Relaxed structures from a DFT study of Zn at the coincidence interface of Cu(111) with bcc Ta(110)

They can include metastable forms and reference structures, such as a clean host or a free molecule. Learned potentials proposed many of the starting structures, and made any amorphous part.

A periodic cell (Cu97Ta40Zn), relaxed in r2SCAN with the first 24 atoms held:
138
Lattice="7.5846 4.379 0 -2.5282 8.7579 0 0.9129 1.7468 23.9855" pbc="T T T"
Ta 0.338 3.872 20.048
Ta 3.619 4.77 20.002
Ta 6.896 5.652 20.015
Ta 4.634 7.392 20.05
Ta -0.975 8.268 20.037
Ta 0.043 10.903 19.997
Ta 3.338 11.817 20.033
Ta 1.357 6.507 20.109
Ta 2.33 9.189 20.098
Ta 5.619 10.016 20.083
Cu 1.108 2.26 22.237
Cu 2.27 4.449 22.222
Cu 5.094 4.63 22.236
Cu 1.385 11.192 22.22
Cu 3.554 6.615 22.31
Cu 6.22 6.824 22.319
Cu 0.084 9.008 22.298
Cu 5.026 13.202 22.303
Cu 4.904 8.844 22.408
Cu 3.815 10.988 22.425
Cu 6.289 11.154 22.401
Cu 7.389 9.021 22.455
Cu 1.112 6.769 22.619
Cu 2.482 8.844 22.604
Cu 2.818 2.089 0.336
Cu 0.26 2.044 0.412
Cu 4.074 4.247 0.402
Cu 6.599 4.237 0.393
Cu -0.96 8.671 0.374
Cu 2.817 10.814 0.416
Cu 1.532 4.21 0.5
Cu 5.322 6.419 0.507
Cu 1.543 8.649 0.505
Cu 4.087 8.601 0.513
Cu 5.362 10.84 0.454
Cu -1.019 4.241 0.593
Cu 2.815 6.383 0.553
Cu 0.257 6.461 0.6
Cu 1.573 1.344 2.465
Cu 2.835 3.516 2.496
Cu 5.361 3.521 2.483
Cu 6.625 5.702 2.509
Cu 1.554 10.101 2.506
Cu 4.074 10.086 2.524
Cu 5.359 12.29 2.489
Cu 0.287 3.502 2.555
Cu -1.007 5.707 2.602
Cu 1.536 5.688 2.585
Cu 4.082 5.688 2.557
Cu 0.272 7.915 2.568
Cu 2.796 7.885 2.564
Cu 5.318 7.878 2.593
Cu 0.317 0.602 4.555
Cu 1.575 2.789 4.566
Cu 4.103 2.789 4.56
Cu 0.27 4.968 4.631
Cu 2.817 4.968 4.598
Cu 5.366 4.976 4.569
Cu -0.988 7.163 4.634
Cu 1.534 7.152 4.633
Cu 4.059 7.153 4.632
Cu 6.61 7.163 4.6
Cu 2.811 9.341 4.6
Cu 5.32 9.344 4.645
Cu 0.295 9.361 4.59
Cu 4.096 11.54 4.566
Cu 0.314 2.066 6.609
Cu 2.837 2.056 6.631
Cu 4.1 4.25 6.611
Cu 6.642 4.238 6.601
Cu 1.551 4.251 6.644
Cu 5.351 6.441 6.644
Cu 2.836 10.786 6.628
Cu 0.275 6.423 6.716
Cu 2.8 6.418 6.696
Cu -0.967 8.617 6.677
Cu 1.548 8.602 6.679
Cu 4.066 8.601 6.726
Cu 6.598 8.622 6.694
Cu 5.334 10.792 6.713
Cu 2.822 3.559 8.643
Cu 6.654 5.698 8.615
Cu 2.851 12.235 8.601
Cu 1.547 1.344 8.688
Cu 0.314 3.518 8.701
Cu 4.114 5.718 8.696
Cu 1.558 10.056 8.69
Cu -0.963 5.705 8.808
Cu 1.553 5.681 8.806
Cu 0.279 7.885 8.786
Cu 5.39 7.897 8.792
Cu 4.074 10.04 8.831
Cu 5.327 12.245 8.75
Zn 2.818 7.849 8.895
Cu 5.438 4.909 10.576
Cu 1.535 11.595 10.581
Cu 6.75 7.041 10.746
Cu 1.652 2.857 10.78
Cu 0.199 9.456 10.763
Cu 5.322 13.677 10.796
Cu 0.321 4.864 10.884
Cu 3.007 5.082 10.881
Cu -1.014 7.242 10.88
Cu 5.439 9.434 10.949
Cu 3.939 11.445 10.906
Cu 1.444 7.056 10.986
Cu 4.304 7.242 10.989
Cu 2.633 9.268 11.004
Ta 0.95 1.715 13.107
Ta 1.931 4.336 13.142
Ta 5.23 5.238 13.082
Ta 6.245 7.87 13.145
Ta 1.731 11.311 13.089
Ta -0.317 6.089 13.179
Ta 2.952 6.957 13.199
Ta 0.718 8.682 13.161
Ta 4.005 9.587 13.201
Ta 5.018 12.224 13.155
Ta 0.319 3.9 15.436
Ta 3.608 4.763 15.407
Ta 6.889 5.657 15.398
Ta -0.948 8.274 15.443
Ta 0.07 10.894 15.395
Ta 3.352 11.785 15.42
Ta 1.331 6.522 15.479
Ta 4.612 7.395 15.46
Ta 2.347 9.154 15.473
Ta 5.624 10.028 15.476
Ta 0.954 1.707 17.718
Ta 1.965 4.339 17.733
Ta 5.244 5.211 17.718
Ta 1.702 11.34 17.721
Ta 4.997 12.221 17.749
Ta -0.311 6.077 17.799
Ta 2.968 6.97 17.785
Ta 6.258 7.833 17.761
Ta 0.698 8.709 17.774
Ta 3.981 9.598 17.794

A periodic cell (Cu97Ta40Zn), relaxed in r2SCAN with the first 24 atoms held:
138
Lattice="7.5846 4.379 0 -2.5282 8.7579 0 0.9129 1.7468 23.9855" pbc="T T T"
Ta 0.338 3.872 20.048
Ta 3.619 4.77 20.002
Ta 6.896 5.652 20.015
Ta 4.634 7.392 20.05
Ta -0.975 8.268 20.037
Ta 0.043 10.903 19.997
Ta 3.338 11.817 20.033
Ta 1.357 6.507 20.109
Ta 2.33 9.189 20.098
Ta 5.619 10.016 20.083
Cu 1.108 2.26 22.237
Cu 2.27 4.449 22.222
Cu 5.094 4.63 22.236
Cu 1.385 11.192 22.22
Cu 3.554 6.615 22.31
Cu 6.22 6.824 22.319
Cu 0.084 9.008 22.298
Cu 5.026 13.202 22.303
Cu 4.904 8.844 22.408
Cu 3.815 10.988 22.425
Cu 6.289 11.154 22.401
Cu 7.389 9.021 22.455
Cu 1.112 6.769 22.619
Cu 2.482 8.844 22.604
Cu 2.815 2.095 0.336
Cu 0.258 2.049 0.413
Cu 6.596 4.242 0.392
Cu 4.07 4.253 0.402
Cu -0.964 8.677 0.374
Cu 2.813 10.819 0.415
Cu 1.529 4.215 0.501
Cu 5.318 6.424 0.506
Cu 4.083 8.607 0.513
Cu 1.54 8.654 0.504
Cu 5.359 10.846 0.453
Cu -1.022 4.246 0.592
Cu 2.812 6.389 0.555
Cu 0.253 6.467 0.6
Cu 1.568 1.354 2.467
Cu 2.829 3.527 2.497
Cu 5.355 3.53 2.482
Cu 6.619 5.711 2.508
Cu 1.548 10.111 2.507
Cu 4.067 10.095 2.522
Cu 5.353 12.3 2.489
Cu 0.281 3.513 2.556
Cu -1.014 5.716 2.6
Cu 1.529 5.7 2.586
Cu 4.077 5.697 2.557
Cu 0.266 7.926 2.568
Cu 2.79 7.895 2.565
Cu 5.312 7.887 2.592
Cu 0.309 0.616 4.556
Cu 1.566 2.804 4.568
Cu 4.091 2.804 4.559
Cu 0.26 4.984 4.629
Cu 2.808 4.985 4.598
Cu 5.358 4.989 4.569
Cu -0.996 7.179 4.63
Cu 1.524 7.169 4.636
Cu 4.05 7.166 4.63
Cu 6.601 7.176 4.599
Cu 0.287 9.375 4.596
Cu 2.801 9.356 4.602
Cu 5.308 9.357 4.643
Cu 4.086 11.553 4.565
Cu 0.304 2.084 6.609
Cu 2.825 2.076 6.636
Cu 1.538 4.274 6.64
Cu 4.085 4.271 6.61
Cu 6.63 4.255 6.601
Cu 5.338 6.457 6.641
Cu 2.818 10.808 6.625
Cu 0.263 6.444 6.716
Cu 2.786 6.444 6.697
Cu -0.978 8.635 6.68
Cu 1.54 8.62 6.693
Cu 4.048 8.613 6.726
Cu 6.585 8.64 6.688
Cu 5.326 10.813 6.705
Cu 2.802 3.583 8.644
Cu 6.637 5.72 8.611
Cu 2.823 12.267 8.604
Cu 1.528 1.363 8.695
Cu 0.3 3.544 8.693
Cu 4.085 5.759 8.687
Cu 1.532 10.074 8.704
Cu -0.963 5.728 8.811
Cu 1.547 5.716 8.795
Cu 0.275 7.909 8.789
Cu 5.37 7.911 8.781
Cu 5.318 12.271 8.757
Cu 2.792 7.867 8.87
Zn 4.053 10.051 8.862
Cu 4.027 2.871 10.597
Cu 5.398 4.951 10.561
Cu 6.726 7.077 10.732
Cu 1.62 2.871 10.777
Cu 0.175 9.479 10.775
Cu 5.28 13.7 10.808
Cu 0.328 4.895 10.873
Cu 2.974 5.115 10.862
Cu -1.02 7.276 10.891
Cu 3.903 11.485 10.941
Cu 1.445 7.093 10.96
Cu 4.275 7.278 10.963
Cu 2.614 9.284 11.002
Cu 5.452 9.463 10.972
Ta 0.96 1.706 13.11
Ta 1.948 4.324 13.136
Ta 5.25 5.226 13.075
Ta 6.252 7.863 13.143
Ta 1.75 11.301 13.098
Ta -0.304 6.081 13.176
Ta 2.956 6.947 13.186
Ta 0.725 8.676 13.164
Ta 4.008 9.575 13.203
Ta 5.035 12.213 13.168
Ta 0.328 3.895 15.434
Ta 3.617 4.757 15.402
Ta 6.896 5.652 15.397
Ta -0.939 8.268 15.447
Ta 0.077 10.889 15.397
Ta 3.36 11.778 15.426
Ta 1.341 6.515 15.475
Ta 4.617 7.387 15.456
Ta 2.354 9.146 15.474
Ta 5.633 10.02 15.476
Ta 0.958 1.706 17.718
Ta 1.969 4.337 17.732
Ta 5.247 5.21 17.716
Ta 1.705 11.338 17.724
Ta -0.307 6.075 17.799
Ta 2.972 6.969 17.782
Ta 6.261 7.831 17.759
Ta 0.701 8.707 17.775
Ta 3.984 9.596 17.796
Ta 5.001 12.218 17.751

A periodic cell (Cu97Ta40Zn), relaxed in r2SCAN with the first 24 atoms held:
138
Lattice="7.5846 4.379 0 -2.5282 8.7579 0 0.9129 1.7468 23.9855" pbc="T T T"
Ta 0.338 3.872 20.048
Ta 3.619 4.77 20.002
Ta 6.896 5.652 20.015
Ta 4.634 7.392 20.05
Ta -0.975 8.268 20.037
Ta 0.043 10.903 19.997
Ta 3.338 11.817 20.033
Ta 1.357 6.507 20.109
Ta 2.33 9.189 20.098
Ta 5.619 10.016 20.083
Cu 1.108 2.26 22.237
Cu 2.27 4.449 22.222
Cu 5.094 4.63 22.236
Cu 1.385 11.192 22.22
Cu 3.554 6.615 22.31
Cu 6.22 6.824 22.319
Cu 0.084 9.008 22.298
Cu 5.026 13.202 22.303
Cu 4.904 8.844 22.408
Cu 3.815 10.988 22.425
Cu 6.289 11.154 22.401
Cu 7.389 9.021 22.455
Cu 1.112 6.769 22.619
Cu 2.482 8.844 22.604
Cu 2.822 2.083 0.336
Cu 0.264 2.037 0.411
Cu 4.077 4.242 0.402
Cu 6.602 4.231 0.392
Cu -0.957 8.665 0.374
Cu 2.82 10.808 0.416
Cu 1.535 4.203 0.498
Cu 5.325 6.413 0.507
Cu 1.547 8.643 0.506
Cu 4.09 8.595 0.513
Cu 5.366 10.834 0.453
Cu -1.015 4.235 0.592
Cu 2.818 6.376 0.552
Cu 0.26 6.455 0.601
Cu 1.58 1.332 2.463
Cu 2.841 3.506 2.496
Cu 5.367 3.511 2.483
Cu 6.631 5.691 2.507
Cu 1.561 10.091 2.507
Cu 4.08 10.075 2.523
Cu 5.364 12.279 2.487
Cu 0.292 3.49 2.554
Cu -1.002 5.694 2.602
Cu 1.541 5.677 2.584
Cu 4.088 5.678 2.557
Cu 0.279 7.904 2.568
Cu 2.803 7.873 2.566
Cu 5.325 7.866 2.594
Cu 0.327 0.586 4.553
Cu 1.584 2.771 4.562
Cu 4.111 2.775 4.559
Cu 0.278 4.95 4.628
Cu 2.825 4.955 4.598
Cu 5.374 4.963 4.568
Cu -0.981 7.148 4.628
Cu 1.543 7.135 4.633
Cu 4.07 7.139 4.635
Cu 6.619 7.146 4.601
Cu 0.306 9.343 4.591
Cu 2.821 9.325 4.601
Cu 5.326 9.327 4.648
Cu 4.104 11.525 4.565
Cu 0.326 2.044 6.609
Cu 2.851 2.034 6.627
Cu 1.562 4.225 6.639
Cu 4.113 4.234 6.611
Cu 6.653 4.221 6.597
Cu 5.362 6.422 6.65
Cu 2.847 10.766 6.625
Cu 0.281 6.404 6.705
Cu 2.818 6.404 6.7
Cu -0.954 8.596 6.672
Cu 1.567 8.576 6.684
Cu 4.073 8.579 6.737
Cu 6.607 8.6 6.694
Cu 5.344 10.773 6.71
Cu 2.845 3.521 8.641
Cu 6.668 5.674 8.619
Cu 2.867 12.212 8.595
Cu 0.318 3.485 8.709
Cu 4.137 5.703 8.713
Cu 1.581 10.017 8.681
Cu -0.963 10.08 8.683
Cu 5.343 12.223 8.742
Cu -0.963 5.68 8.807
Zn 1.576 5.665 8.831
Cu 0.3 7.867 8.779
Cu 5.39 7.873 8.793
Cu 4.079 10.01 8.822
Cu 2.839 7.835 8.875
Cu 5.466 4.863 10.587
Cu 1.566 11.55 10.567
Cu 0.223 9.425 10.745
Cu 1.68 2.834 10.789
Cu 6.754 7.008 10.759
Cu 5.352 13.659 10.787
Cu 0.318 4.828 10.912
Cu 3.045 5.045 10.915
Cu -1.003 7.215 10.873
Cu 5.44 9.399 10.939
Cu 3.972 11.412 10.892
Cu 1.46 7.037 10.991
Cu 4.298 7.215 10.97
Cu 2.655 9.233 10.979
Ta 0.94 1.723 13.106
Ta 5.228 5.254 13.085
Ta 6.242 7.882 13.148
Ta 1.723 11.33 13.082
Ta 5.008 12.235 13.149
Ta 1.923 4.344 13.155
Ta -0.321 6.1 13.182
Ta 2.954 6.967 13.199
Ta 0.718 8.693 13.156
Ta 3.998 9.599 13.192
Ta 0.315 3.907 15.44
Ta 3.606 4.771 15.412
Ta 6.887 5.664 15.399
Ta -0.95 8.279 15.439
Ta 0.067 10.901 15.393
Ta 3.347 11.792 15.417
Ta 1.33 6.53 15.48
Ta 4.609 7.404 15.461
Ta 2.345 9.162 15.47
Ta 5.619 10.036 15.473
Ta 0.953 1.71 17.718
Ta 1.964 4.342 17.735
Ta 5.244 5.215 17.719
Ta 1.701 11.344 17.72
Ta 4.995 12.224 17.748
Ta -0.313 6.081 17.799
Ta 2.967 6.974 17.786
Ta 6.256 7.837 17.761
Ta 0.696 8.713 17.772
Ta 3.978 9.602 17.793

A periodic cell (Cu97Ta40Zn), relaxed in r2SCAN with the first 24 atoms held:
138
Lattice="7.5846 4.379 0 -2.5282 8.7579 0 0.9129 1.7468 23.9855" pbc="T T T"
Ta 0.338 3.872 20.048
Ta 3.619 4.77 20.002
Ta 6.896 5.652 20.015
Ta 4.634 7.392 20.05
Ta -0.975 8.268 20.037
Ta 0.043 10.903 19.997
Ta 3.338 11.817 20.033
Ta 1.357 6.507 20.109
Ta 2.33 9.189 20.098
Ta 5.619 10.016 20.083
Cu 1.108 2.26 22.237
Cu 2.27 4.449 22.222
Cu 5.094 4.63 22.236
Cu 1.385 11.192 22.22
Cu 3.554 6.615 22.31
Cu 6.22 6.824 22.319
Cu 0.084 9.008 22.298
Cu 5.026 13.202 22.303
Cu 4.904 8.844 22.408
Cu 3.815 10.988 22.425
Cu 6.289 11.154 22.401
Cu 7.389 9.021 22.455
Cu 1.112 6.769 22.619
Cu 2.482 8.844 22.604
Cu 2.82 2.093 0.336
Cu 0.263 2.047 0.413
Cu 6.601 4.24 0.392
Cu 4.075 4.251 0.402
Cu -0.958 8.675 0.373
Cu 2.818 10.817 0.416
Cu 1.534 4.214 0.501
Cu 5.323 6.422 0.506
Cu 4.089 8.604 0.513
Cu 1.546 8.652 0.505
Cu 5.364 10.844 0.453
Cu -1.017 4.244 0.592
Cu 2.817 6.387 0.555
Cu 0.259 6.464 0.6
Cu 1.578 1.35 2.466
Cu 2.838 3.524 2.499
Cu 5.363 3.527 2.482
Cu 6.628 5.706 2.506
Cu 1.558 10.108 2.507
Cu 4.077 10.091 2.522
Cu 5.362 12.296 2.486
Cu 0.29 3.508 2.555
Cu -1.004 5.711 2.599
Cu 1.539 5.696 2.586
Cu 4.086 5.695 2.558
Cu 0.276 7.922 2.568
Cu 2.8 7.892 2.566
Cu 5.322 7.882 2.593
Cu 0.323 0.61 4.553
Cu 1.581 2.798 4.566
Cu 4.106 2.8 4.562
Cu 0.275 4.976 4.628
Cu 2.822 4.982 4.601
Cu 5.37 4.985 4.569
Cu -0.982 7.171 4.628
Cu 1.54 7.164 4.635
Cu 4.065 7.163 4.635
Cu 6.616 7.167 4.598
Cu 0.302 9.369 4.594
Cu 2.817 9.352 4.603
Cu 5.323 9.35 4.643
Cu 4.099 11.55 4.561
Cu 0.323 2.074 6.608
Cu 2.845 2.069 6.633
Cu 6.648 4.249 6.598
Cu 1.559 4.263 6.644
Cu 4.105 4.266 6.613
Cu 5.355 6.451 6.646
Cu 2.841 10.799 6.629
Cu 0.287 6.436 6.708
Cu 2.808 6.438 6.705
Cu -0.958 8.628 6.675
Cu 1.563 8.612 6.69
Cu 4.068 8.611 6.734
Cu 6.603 8.625 6.683
Cu 5.334 10.807 6.699
Cu 2.831 3.568 8.647
Cu 6.66 5.716 8.613
Cu 2.856 12.254 8.597
Cu 1.558 1.352 8.69
Cu 0.329 3.524 8.701
Cu 4.115 5.741 8.703
Cu 1.571 10.065 8.691
Cu 5.331 12.266 8.75
Zn -0.956 5.723 8.821
Cu 1.585 5.703 8.809
Cu 0.309 7.909 8.786
Cu 5.378 7.903 8.791
Cu 4.061 10.043 8.832
Cu 2.826 7.864 8.869
Cu 5.444 4.924 10.572
Cu 1.551 11.607 10.58
Cu 6.751 7.057 10.745
Cu 1.663 2.865 10.786
Cu 0.216 9.474 10.762
Cu 5.328 13.696 10.795
Cu 0.343 4.871 10.898
Cu 3.013 5.089 10.885
Cu -0.996 7.276 10.902
Cu 3.951 11.458 10.901
Cu 1.467 7.074 10.965
Cu 4.291 7.256 10.97
Cu 2.65 9.272 10.975
Cu 5.446 9.445 10.968
Ta 0.95 1.712 13.109
Ta 1.937 4.332 13.147
Ta 5.23 5.231 13.08
Ta 6.237 7.865 13.148
Ta 1.723 11.305 13.087
Ta -0.32 6.08 13.185
Ta 2.953 6.952 13.193
Ta 0.712 8.672 13.156
Ta 3.994 9.583 13.198
Ta 5.017 12.22 13.156
Ta 0.317 3.898 15.438
Ta 3.608 4.76 15.409
Ta 6.888 5.655 15.396
Ta -0.949 8.269 15.443
Ta 0.068 10.89 15.396
Ta 3.349 11.781 15.419
Ta 1.332 6.519 15.479
Ta 4.609 7.391 15.461
Ta 2.343 9.149 15.471
Ta 5.618 10.023 15.477
Ta 0.954 1.706 17.717
Ta 1.965 4.337 17.735
Ta 5.244 5.21 17.718
Ta 1.701 11.339 17.722
Ta 4.996 12.219 17.749
Ta -0.312 6.076 17.8
Ta 2.967 6.969 17.784
Ta 6.257 7.832 17.761
Ta 0.697 8.708 17.773
Ta 3.979 9.597 17.794

A periodic cell (Cu97Ta40Zn), relaxed in r2SCAN with the first 24 atoms held:
138
Lattice="7.5846 4.379 0 -2.5282 8.7579 0 0.9129 1.7468 23.9855" pbc="T T T"
Ta 0.338 3.872 20.048
Ta 3.619 4.77 20.002
Ta 6.896 5.652 20.015
Ta 4.634 7.392 20.05
Ta -0.975 8.268 20.037
Ta 0.043 10.903 19.997
Ta 3.338 11.817 20.033
Ta 1.357 6.507 20.109
Ta 2.33 9.189 20.098
Ta 5.619 10.016 20.083
Cu 1.108 2.26 22.237
Cu 2.27 4.449 22.222
Cu 5.094 4.63 22.236
Cu 1.385 11.192 22.22
Cu 3.554 6.615 22.31
Cu 6.22 6.824 22.319
Cu 0.084 9.008 22.298
Cu 5.026 13.202 22.303
Cu 4.904 8.844 22.408
Cu 3.815 10.988 22.425
Cu 6.289 11.154 22.401
Cu 7.389 9.021 22.455
Cu 1.112 6.769 22.619
Cu 2.482 8.844 22.604
Cu 2.817 2.095 0.336
Cu 0.259 2.048 0.412
Cu 6.598 4.242 0.392
Cu 4.073 4.253 0.402
Cu -0.961 8.676 0.374
Cu 2.816 10.818 0.416
Cu 1.532 4.215 0.501
Cu 5.319 6.424 0.506
Cu 4.085 8.606 0.514
Cu 1.542 8.654 0.504
Cu 5.361 10.845 0.453
Cu -1.02 4.245 0.592
Cu 2.814 6.388 0.555
Cu 0.255 6.465 0.599
Cu 1.572 1.353 2.464
Cu 2.833 3.526 2.499
Cu 5.359 3.53 2.483
Cu 6.621 5.71 2.507
Cu 1.552 10.111 2.506
Cu 4.072 10.095 2.524
Cu 5.356 12.298 2.487
Cu 0.284 3.51 2.554
Cu -1.01 5.714 2.6
Cu 1.533 5.698 2.586
Cu 4.08 5.698 2.559
Cu 0.27 7.924 2.566
Cu 2.793 7.895 2.566
Cu 5.316 7.886 2.594
Cu 0.313 0.615 4.55
Cu 1.573 2.801 4.566
Cu 4.1 2.803 4.562
Cu 0.267 4.977 4.627
Cu 2.813 4.984 4.601
Cu 5.362 4.99 4.57
Cu -0.991 7.175 4.628
Cu 1.53 7.166 4.634
Cu 4.055 7.168 4.635
Cu 6.606 7.174 4.6
Cu 0.294 9.373 4.59
Cu 2.809 9.357 4.602
Cu 5.315 9.355 4.647
Cu 4.093 11.553 4.566
Cu 0.31 2.08 6.607
Cu 2.836 2.073 6.633
Cu 1.548 4.267 6.643
Cu 4.096 4.27 6.613
Cu 6.637 4.254 6.6
Cu 5.343 6.459 6.644
Cu 2.833 10.803 6.631
Cu 0.27 6.432 6.706
Cu 2.795 6.441 6.702
Cu -0.975 8.636 6.666
Cu 1.555 8.62 6.683
Cu 4.058 8.617 6.737
Cu 6.592 8.636 6.691
Cu 5.329 10.808 6.712
Cu 2.817 3.574 8.645
Cu 6.646 5.72 8.609
Cu 2.841 12.257 8.601
Cu 1.538 1.37 8.693
Cu 0.307 3.543 8.695
Cu 4.102 5.748 8.696
Cu 1.566 10.078 8.699
Cu -0.973 5.715 8.81
Cu 1.565 5.702 8.805
Zn 0.289 7.907 8.801
Cu 5.374 7.915 8.786
Cu 4.064 10.049 8.834
Cu 5.31 12.258 8.755
Cu 2.83 7.87 8.875
Cu 5.425 4.934 10.567
Cu 1.524 11.625 10.589
Cu 6.736 7.064 10.734
Cu 1.636 2.881 10.779
Cu 0.192 9.498 10.79
Cu 5.304 13.695 10.799
Cu 0.319 4.887 10.879
Cu 2.997 5.104 10.876
Cu -1.018 7.264 10.901
Cu 5.436 9.45 10.949
Cu 3.928 11.462 10.907
Cu 1.459 7.071 10.982
Cu 4.282 7.264 10.965
Cu 2.632 9.278 10.984
Ta 0.956 1.706 13.106
Ta 1.94 4.329 13.139
Ta 5.236 5.228 13.076
Ta 6.246 7.864 13.141
Ta 1.731 11.297 13.09
Ta -0.315 6.078 13.182
Ta 2.96 6.949 13.194
Ta 0.72 8.667 13.168
Ta 4.003 9.578 13.196
Ta 5.02 12.214 13.159
Ta 0.322 3.895 15.433
Ta 3.613 4.757 15.405
Ta 6.891 5.652 15.395
Ta -0.947 8.266 15.446
Ta 0.071 10.888 15.396
Ta 3.352 11.778 15.421
Ta 1.336 6.516 15.479
Ta 4.615 7.389 15.458
Ta 2.35 9.147 15.475
Ta 5.624 10.021 15.476
Ta 0.955 1.705 17.717
Ta 1.966 4.337 17.732
Ta 5.245 5.209 17.717
Ta 1.703 11.338 17.722
Ta 4.998 12.218 17.749
Ta -0.31 6.075 17.799
Ta 2.97 6.968 17.784
Ta 6.259 7.83 17.759
Ta 0.699 8.707 17.775
Ta 3.981 9.596 17.794

A periodic cell (Cu97Ta40Zn), relaxed in r2SCAN with the first 24 atoms held:
138
Lattice="7.5846 4.379 0 -2.5282 8.7579 0 0.9129 1.7468 23.9855" pbc="T T T"
Ta 0.338 3.872 20.048
Ta 3.619 4.77 20.002
Ta 6.896 5.652 20.015
Ta 4.634 7.392 20.05
Ta -0.975 8.268 20.037
Ta 0.043 10.903 19.997
Ta 3.338 11.817 20.033
Ta 1.357 6.507 20.109
Ta 2.33 9.189 20.098
Ta 5.619 10.016 20.083
Cu 1.108 2.26 22.237
Cu 2.27 4.449 22.222
Cu 5.094 4.63 22.236
Cu 1.385 11.192 22.22
Cu 3.554 6.615 22.31
Cu 6.22 6.824 22.319
Cu 0.084 9.008 22.298
Cu 5.026 13.202 22.303
Cu 4.904 8.844 22.408
Cu 3.815 10.988 22.425
Cu 6.289 11.154 22.401
Cu 7.389 9.021 22.455
Cu 1.112 6.769 22.619
Cu 2.482 8.844 22.604
Cu 2.821 2.091 0.336
Cu 0.264 2.046 0.413
Cu 4.077 4.249 0.402
Cu 6.603 4.239 0.392
Cu -0.957 8.673 0.374
Cu 2.819 10.815 0.415
Cu 1.536 4.212 0.5
Cu 5.324 6.421 0.506
Cu 4.09 8.603 0.512
Cu 1.546 8.65 0.506
Cu 5.366 10.842 0.453
Cu -1.016 4.243 0.593
Cu 2.818 6.385 0.553
Cu 0.26 6.462 0.601
Cu 1.58 1.348 2.466
Cu 2.841 3.52 2.497
Cu 5.367 3.523 2.481
Cu 6.631 5.704 2.506
Cu 1.559 10.104 2.506
Cu 4.079 10.088 2.522
Cu 5.365 12.292 2.488
Cu 0.293 3.506 2.555
Cu -1.001 5.709 2.602
Cu 1.542 5.693 2.587
Cu 4.088 5.691 2.557
Cu 0.278 7.918 2.57
Cu 2.801 7.888 2.565
Cu 5.324 7.88 2.592
Cu 0.327 0.606 4.553
Cu 1.584 2.795 4.566
Cu 4.11 2.795 4.561
Cu 0.28 4.973 4.63
Cu 2.827 4.976 4.6
Cu 5.375 4.978 4.565
Cu -0.979 7.167 4.635
Cu 1.543 7.158 4.637
Cu 4.067 7.157 4.631
Cu 6.619 7.165 4.598
Cu 2.817 9.346 4.598
Cu 5.326 9.346 4.644
Cu 0.304 9.365 4.594
Cu 4.104 11.543 4.564
Cu 0.328 2.07 6.608
Cu 2.849 2.064 6.631
Cu 6.654 4.242 6.597
Cu 1.564 4.26 6.646
Cu 4.111 4.258 6.612
Cu 5.36 6.439 6.638
Cu 2.845 10.792 6.626
Cu 0.289 6.428 6.718
Cu 2.811 6.43 6.705
Cu -0.954 8.622 6.677
Cu 1.563 8.605 6.688
Cu 4.065 8.608 6.722
Cu 6.612 8.628 6.687
Cu 5.345 10.797 6.711
Cu 2.838 3.562 8.647
Cu 6.673 5.699 8.615
Cu 2.864 12.248 8.595
Cu 1.565 1.348 8.689
Cu 0.34 3.526 8.706
Cu 4.113 5.726 8.707
Cu 1.576 10.057 8.685
Cu 5.345 12.247 8.749
Cu -0.941 5.724 8.811
Cu 1.576 5.698 8.809
Cu 0.305 7.895 8.783
Zn 5.385 7.911 8.806
Cu 4.071 10.05 8.827
Cu 2.818 7.858 8.871
Cu 5.457 4.911 10.579
Cu 1.561 11.596 10.575
Cu 1.676 2.859 10.789
Cu 6.772 7.041 10.768
Cu 0.225 9.461 10.755
Cu 5.345 13.682 10.792
Cu 0.343 4.873 10.885
Cu 3.021 5.082 10.891
Cu -0.989 7.254 10.88
Cu 3.962 11.45 10.896
Cu 1.472 7.068 10.963
Cu 4.299 7.246 10.992
Cu 2.655 9.266 10.977
Cu 5.457 9.449 10.966
Ta 0.944 1.717 13.109
Ta 1.931 4.334 13.148
Ta 5.224 5.24 13.083
Ta 1.722 11.312 13.085
Ta -0.321 6.087 13.177
Ta 2.944 6.957 13.198
Ta 6.234 7.872 13.156
Ta 0.71 8.68 13.155
Ta 3.995 9.59 13.197
Ta 5.017 12.226 13.152
Ta 0.316 3.901 15.44
Ta 3.605 4.763 15.41
Ta 6.885 5.659 15.398
Ta -0.951 8.274 15.441
Ta 0.066 10.894 15.396
Ta 3.348 11.786 15.418
Ta 1.328 6.523 15.478
Ta 4.605 7.396 15.463
Ta 2.342 9.154 15.47
Ta 5.618 10.029 15.475
Ta 0.952 1.708 17.718
Ta 1.964 4.339 17.735
Ta 5.243 5.212 17.718
Ta 1.7 11.34 17.721
Ta 4.995 12.221 17.748
Ta -0.313 6.079 17.799
Ta 2.966 6.971 17.785
Ta 6.256 7.834 17.762
Ta 0.696 8.71 17.773
Ta 3.978 9.599 17.794
